Relaxed point defects in CdZnTe2 (P-4m2)

Each is one defect in a periodic cell, named by the atoms that it adds and removes. Nearby atoms may have rearranged, and its site needn't be the most stable one. Unless it was free, the lattice is the bulk crystal's, which may come from another functional.

One interstitial Ag atom (AgCd12Te24Zn12), relaxed in r2SCAN+rVV10 with the lattice free:
49
Lattice="8.9131 0 0 0 8.9131 0 -13.3697 -13.3697 19.1028" pbc="T T T"
Te 0.014 6.656 1.728
Te 4.46 6.656 1.728
Te -0.083 2.199 1.768
Te 4.557 2.199 1.768
Zn 2.237 2.199 3.14
Zn -2.22 6.656 3.18
Zn 2.237 6.656 3.203
Zn -2.22 2.199 3.387
Te 2.237 -0.015 4.627
Te 2.237 4.414 4.627
Te -2.22 -0.077 4.709
Te -2.22 4.476 4.709
Cd 0.038 -0.033 6.387
Cd 4.436 -0.033 6.387
Cd 0.038 4.431 6.387
Cd 4.436 4.431 6.387
Te -4.457 -2.257 8.096
Te 0.018 -2.257 8.096
Te -4.452 2.199 8.093
Te 0.013 2.199 8.093
Zn -6.676 -2.257 9.548
Zn -2.22 -2.257 9.54
Zn -2.22 2.199 9.548
Zn -6.676 2.199 9.556
Te -6.676 -4.476 11
Te -2.22 -4.481 11.003
Te -6.676 -0.039 11
Te -2.22 -0.034 11.003
Cd -4.451 -4.456 12.709
Cd 0.012 -4.456 12.709
Cd -4.451 -0.059 12.709
Cd 0.012 -0.059 12.709
Te -8.856 -6.714 14.387
Te -4.496 -6.714 14.387
Te -8.918 -2.257 14.469
Te -4.434 -2.257 14.469
Zn -2.22 -6.714 15.708
Zn -6.676 -6.714 15.916
Zn -6.676 -2.257 15.893
Zn -11.133 -2.257 15.956
Te -11.133 -8.85 17.328
Te -11.133 -4.577 17.328
Te -6.676 -8.947 17.368
Te -6.676 -4.481 17.368
Ag -11.133 -11.17 19.099
Cd -8.888 -8.926 19.099
Cd -4.464 -8.926 19.099
Cd -8.888 -4.502 19.099
Cd -4.464 -4.502 19.099

One interstitial Cu atom (Cd16CuTe32Zn16), relaxed in r2SCAN+rVV10 with the lattice free:
65
Lattice="0.0167 0 -12.7066 -8.8928 -8.9131 -6.3416 -17.7856 0 -12.6832" pbc="T T T"
Cd -22.223 -4.474 -25.38
Cd -17.784 -4.472 -25.391
Te -22.221 -6.693 -23.654
Te -17.768 -6.693 -23.671
Te -17.768 -2.249 -23.667
Zn -24.436 -6.693 -22.204
Zn -19.988 -6.693 -22.21
Zn -15.545 -6.693 -22.21
Zn -19.98 -2.223 -22.198
Zn -15.555 -2.241 -22.201
Te -19.979 -4.462 -20.757
Te -15.541 -4.468 -20.751
Te -15.552 -0.009 -20.752
Cu -23.658 -6.693 -19.619
Cd -13.316 -4.474 -19.038
Cd -8.897 -4.457 -19.018
Cd -17.759 -4.449 -19.031
Cd -17.764 0 -19.021
Cd -13.33 0 -19.038
Cd -8.891 -0.002 -19.049
Te -22.268 -6.693 -17.326
Te -17.749 -6.693 -17.34
Te -13.333 -6.693 -17.318
Te -8.892 -6.693 -17.324
Te -17.779 -2.229 -17.309
Te -13.296 -2.236 -17.335
Te -8.875 -2.225 -17.326
Zn -19.933 -6.693 -15.857
Zn -15.546 -6.693 -15.85
Zn -11.119 -6.693 -15.853
Zn -15.522 -2.34 -15.919
Zn -11.087 -2.25 -15.856
Zn -6.662 -2.233 -15.859
Zn -6.692 -6.693 -15.85
Zn -19.994 -2.235 -15.84
Te -15.556 -8.9 -14.38
Te -20.023 -4.47 -14.405
Te -15.556 -4.487 -14.38
Te -11.097 -4.467 -14.395
Te -6.659 -4.465 -14.411
Te -15.569 -0.049 -14.392
Te -11.086 -0.012 -14.415
Te -6.649 -0.006 -14.409
Cd -13.318 -8.907 -12.681
Cd -13.318 -4.479 -12.681
Cd -8.871 -4.474 -12.68
Cd -13.267 -0.098 -12.679
Cd -8.867 -0.025 -12.689
Cd -4.423 0 -12.697
Cd -0.004 -0.017 -12.677
Te -13.332 -6.693 -10.956
Te -8.872 -6.693 -10.952
Te -8.886 -2.244 -10.968
Te -4.403 -2.238 -10.994
Te -13.336 -2.262 -10.945
Zn -6.629 -2.134 -9.577
Zn -11.107 -6.693 -9.502
Zn -11.102 -2.239 -9.498
Te -11.11 -4.466 -8.051
Te -6.676 -4.424 -8.05
Te -11.13 -0.004 -8.064
Te -2.204 -0.007 -8.054
Cd -4.375 -4.376 -6.337
Te -4.443 -2.212 -4.604
Te -2.217 -0.008 -1.709

One interstitial Na atom (Cd16NaTe32Zn16), relaxed in r2SCAN+rVV10 with the lattice free:
65
Lattice="0 0 -12.7413 8.8922 -8.9309 -6.3706 -17.7844 0 12.7413" pbc="T T T"
Zn 6.545 -6.698 -16.024
Cd 0.002 -8.92 -12.722
Cd 4.455 -8.924 -12.699
Cd 0.002 -4.476 -12.722
Te 0.002 -6.698 -11.005
Te 4.45 -6.698 -10.998
Te 0.002 -2.235 -11.021
Zn -2.211 -2.244 -9.557
Zn 2.215 -2.244 -9.557
Zn -2.216 -6.698 -9.539
Zn 2.22 -6.698 -9.539
Te 6.678 -8.925 -8.1
Te -2.217 -4.462 -8.092
Te 2.222 -4.462 -8.092
Te -2.215 -0.007 -8.08
Cd 0.002 -8.893 -6.376
Cd 0.002 -4.503 -6.376
Cd -4.447 -4.442 -6.387
Cd 0.002 -0.22 -6.241
Te -8.89 -6.698 -4.684
Te -4.367 -6.698 -4.699
Te 4.372 -6.698 -4.699
Te -8.89 -2.23 -4.65
Te 0.002 -6.698 -4.626
Te -4.448 -2.242 -4.64
Te 0.002 -2.356 -4.545
Zn -6.541 -6.698 -3.283
Zn -11.103 -2.221 -3.186
Zn -6.677 -2.221 -3.186
Zn -2.201 -6.698 -3.145
Zn 2.206 -6.698 -3.145
Zn -2.262 -2.252 -3.131
Te -2.237 -8.918 -1.684
Te 2.242 -8.918 -1.684
Te -11.107 -4.459 -1.709
Te -6.673 -4.459 -1.709
Te -2.237 -4.478 -1.684
Te 2.242 -4.478 -1.684
Te -11.109 -0.004 -1.721
Te -6.67 -0.004 -1.721
Na -8.89 -6.698 -1.555
Cd -4.45 -8.924 0.042
Cd -13.33 -4.472 0.042
Cd -4.45 -4.472 0.042
Cd -13.34 -0.024 -0.017
Cd -4.44 -0.024 -0.017
Cd 0.002 -0.031 -0.006
Cd -8.89 -4.246 0.13
Te -8.89 -6.698 1.665
Te -4.445 -6.698 1.743
Te -13.341 -2.224 1.731
Te -4.439 -2.224 1.731
Te -8.89 -2.109 1.825
Zn -11.105 -6.698 3.177
Zn -6.675 -6.698 3.177
Zn -11.154 -2.214 3.239
Zn -6.626 -2.214 3.239
Te -6.674 -8.925 4.642
Te -11.106 -4.471 4.642
Te -6.674 -4.471 4.642
Te -15.565 -0.007 4.662
Cd -13.332 -4.442 6.354
Cd -8.89 -4.435 6.365
Te -13.331 -2.242 8.101
Zn -15.518 -2.252 9.61

One interstitial He atom (Cd16HeTe32Zn16), relaxed in r2SCAN+rVV10 with the lattice free:
65
Lattice="0 0 -12.7127 8.8716 -8.877 -6.3563 -17.7432 0 12.7127" pbc="T T T"
Zn 6.639 -6.658 -15.905
Te 6.646 -8.872 -14.443
Cd 8.869 -8.875 -12.731
Cd 4.425 -4.437 -12.728
Te -0.016 -6.658 -11.011
Te 4.425 -6.658 -11.013
Te -0.011 -2.219 -11.016
Zn -2.24 -6.658 -9.559
Zn 2.205 -6.658 -9.557
Zn 6.646 -6.658 -9.557
Zn 2.205 -2.219 -9.555
Zn -2.216 -2.212 -9.543
Te 2.207 -8.876 -8.099
Te 6.644 -8.876 -8.099
Te -2.228 -4.438 -8.098
Te 2.207 -4.439 -8.099
Cd 4.425 -8.867 -6.383
Cd -4.446 -4.433 -6.381
Cd -0.01 -4.435 -6.381
Cd 4.425 -4.448 -6.383
Cd -4.446 -0.001 -6.371
Te -8.896 -6.658 -4.667
Te -4.446 -6.658 -4.675
Te 0.004 -6.658 -4.667
Te 4.425 -6.658 -4.655
Te -8.882 -2.219 -4.66
Te -4.446 -2.22 -4.656
Te -0.01 -2.219 -4.66
Zn -6.685 -6.658 -3.219
Zn -2.207 -6.658 -3.219
Zn 2.211 -6.658 -3.192
Zn -11.088 -2.226 -3.186
Zn -6.667 -2.219 -3.199
Zn -2.226 -2.219 -3.199
Zn 2.195 -2.226 -3.186
Te 2.204 -8.872 -1.73
Te -11.097 -4.443 -1.73
Te -6.663 -4.43 -1.739
Te -2.229 -4.43 -1.739
Te 2.204 -4.443 -1.73
Te -11.1 0 -1.742
He -4.446 -6.658 -1.559
Cd -0.018 -8.875 -0.018
Cd -8.874 -4.441 -0.018
Cd -4.446 -4.376 0.012
Cd -0.018 -4.441 -0.018
Cd -13.318 -0.005 -0.025
Cd -8.882 -0.004 -0.024
Cd -0.01 -0.004 -0.024
Te -8.877 -6.658 1.701
Te -4.446 -6.658 1.684
Te -13.318 -2.218 1.7
Te -8.882 -2.219 1.696
Te -4.446 -2.183 1.727
Zn -6.652 -6.658 3.153
Zn -11.097 -2.219 3.158
Zn -6.676 -2.212 3.17
Te -11.1 -4.439 4.614
Te -6.664 -4.438 4.614
Te -15.535 -0.009 4.617
Te -11.101 -0.009 4.617
Cd -8.882 -4.435 6.332
Cd -13.318 -0.063 6.368
Te -13.318 -2.256 8.083
Te -15.536 0 10.971

One interstitial O atom (Cd16OTe32Zn16), relaxed in r2SCAN+rVV10 with the lattice free:
65
Lattice="-0.057 0.0005 -12.7476 8.873 -8.8566 -6.3335 -17.7474 -0.002 12.6676" pbc="T T T"
Zn 6.58 -6.653 -15.777
Cd -0.035 -4.413 -12.709
Te -0.051 -6.648 -11.009
Te 4.374 -6.647 -11.017
Te -0.027 -2.192 -10.99
Zn -2.271 -6.651 -9.551
Zn 6.593 -6.648 -9.562
Zn -2.263 -2.225 -9.56
Zn 2.166 -6.649 -9.542
Te -2.282 -4.434 -8.09
Te 2.168 -4.428 -8.086
Te -2.24 -0.029 -8.055
Cd -4.533 -8.793 -6.364
Cd -4.522 -4.505 -6.373
Cd -0.058 -4.434 -6.375
Cd 4.376 -4.422 -6.35
Cd -8.906 -0.022 -6.38
Cd -4.49 -0.026 -6.375
Cd -0.011 -0.016 -6.337
Te -9.362 -6.657 -5.057
O -7.472 -6.729 -4.689
Te 0.093 -6.651 -4.653
Te -4.491 -2.264 -4.69
Te -8.903 -2.24 -4.656
Te -4.229 -6.647 -4.61
Te 4.49 -6.649 -4.628
Te -0.004 -2.237 -4.628
Zn 2.276 -6.65 -3.163
Zn -2.271 -2.289 -3.248
Zn -11.137 -2.219 -3.221
Zn -6.67 -2.248 -3.192
Zn -6.426 -6.653 -3.135
Zn -2.061 -6.65 -3.146
Te -2.356 -0.055 -1.837
Te -11.164 -0.009 -1.753
Te -6.708 -0.013 -1.75
Te -11.116 -4.419 -1.722
Te -6.663 -4.442 -1.711
Te -2.193 -4.434 -1.691
Te 2.233 -4.433 -1.699
Cd -0.15 -0.158 -0.152
Cd -13.367 -4.415 -0.043
Cd -8.888 -4.431 -0.003
Cd -4.439 -4.442 0.001
Cd -8.937 -0.011 -0.042
Cd -4.499 -0.021 -0.014
Te -13.361 -2.181 1.648
Te -8.904 -6.652 1.706
Te -4.444 -6.65 1.739
Te -8.876 -2.209 1.705
Te -4.428 -2.222 1.725
Zn -15.54 -2.189 3.146
Zn -11.139 -2.161 3.091
Zn -6.688 -6.652 3.171
Zn -6.651 -2.236 3.182
Te -11.219 -4.393 4.507
Te -15.525 -0.005 4.637
Te -11.065 -0.01 4.642
Te -6.636 -0.01 4.633
Te -6.687 -8.852 4.652
Te -6.684 -4.451 4.652
Cd -9.012 -4.291 6.199
Cd -13.304 -0.009 6.345
Te -13.301 -2.229 8.065
Zn -15.527 -2.21 9.517

One interstitial F atom (Cd16FTe32Zn16), relaxed in r2SCAN+rVV10 with the lattice free:
65
Lattice="0 -0.0021 12.7497 8.8543 -8.8569 -6.3734 0 17.7139 12.7469" pbc="T T T"
Te 8.708 -6.522 -4.644
Te 6.621 -4.368 -1.68
Cd 8.81 -8.812 0.036
Cd 4.415 -4.401 0.039
Cd 0.173 0.063 0.102
Cd 4.233 0.063 0.102
F 2.203 0.176 1.433
Te 8.824 -6.563 1.703
Te 4.552 2.335 1.729
Te 4.445 -2.207 1.757
Zn 2.203 1.7 2.77
Zn 6.644 -6.641 3.221
Zn 2.203 -2.163 3.178
Zn 6.65 -2.2 3.187
Zn 6.694 2.283 3.238
Te 2.203 4.318 4.532
Te 6.638 -4.401 4.657
Te 2.203 -0.037 4.746
Te 6.642 0.031 4.651
Te 6.64 4.489 4.694
Cd 0.082 4.497 6.31
Cd 4.325 4.497 6.31
Cd 4.414 -4.411 6.365
Cd 8.842 -4.335 6.384
Cd 4.45 0.045 6.409
Cd 8.838 0.033 6.395
Cd 8.846 4.456 6.412
Te 4.439 -2.202 8.091
Te 8.851 -2.154 8.144
Te 8.841 2.234 8.13
Te 4.437 2.294 8.076
Te 8.815 6.65 8.131
Te 0.003 6.676 8.095
Te 4.403 6.676 8.095
Te 0.013 11.104 8.107
Te 4.394 11.104 8.107
Zn 2.203 -2.207 9.517
Zn 2.203 2.259 9.501
Zn 6.626 -2.16 9.598
Zn 6.616 2.216 9.594
Zn 2.203 6.678 9.571
Zn 6.61 6.657 9.561
Zn 2.203 11.107 9.584
Zn 6.567 11.14 9.612
Te 2.203 0.031 10.893
Te 2.203 4.455 11.03
Te 6.623 4.456 11.03
Te 2.203 8.889 11.045
Te 6.618 8.888 11.025
Te 2.203 13.324 11.043
Te 6.545 0.031 11.083
Cd 8.802 0.035 12.742
Cd 8.847 4.446 12.738
Cd 4.418 4.522 12.757
Cd 4.422 8.89 12.768
Te 4.41 6.703 14.517
Te 8.822 6.655 14.464
Te 4.42 11.091 14.503
Zn 2.203 6.611 16.024
Zn 6.635 6.697 15.971
Zn 2.203 11.066 15.965
Te 2.203 8.865 17.436
Te 2.203 13.295 17.393
Te 6.715 8.887 17.456
Cd 4.459 8.891 19.116
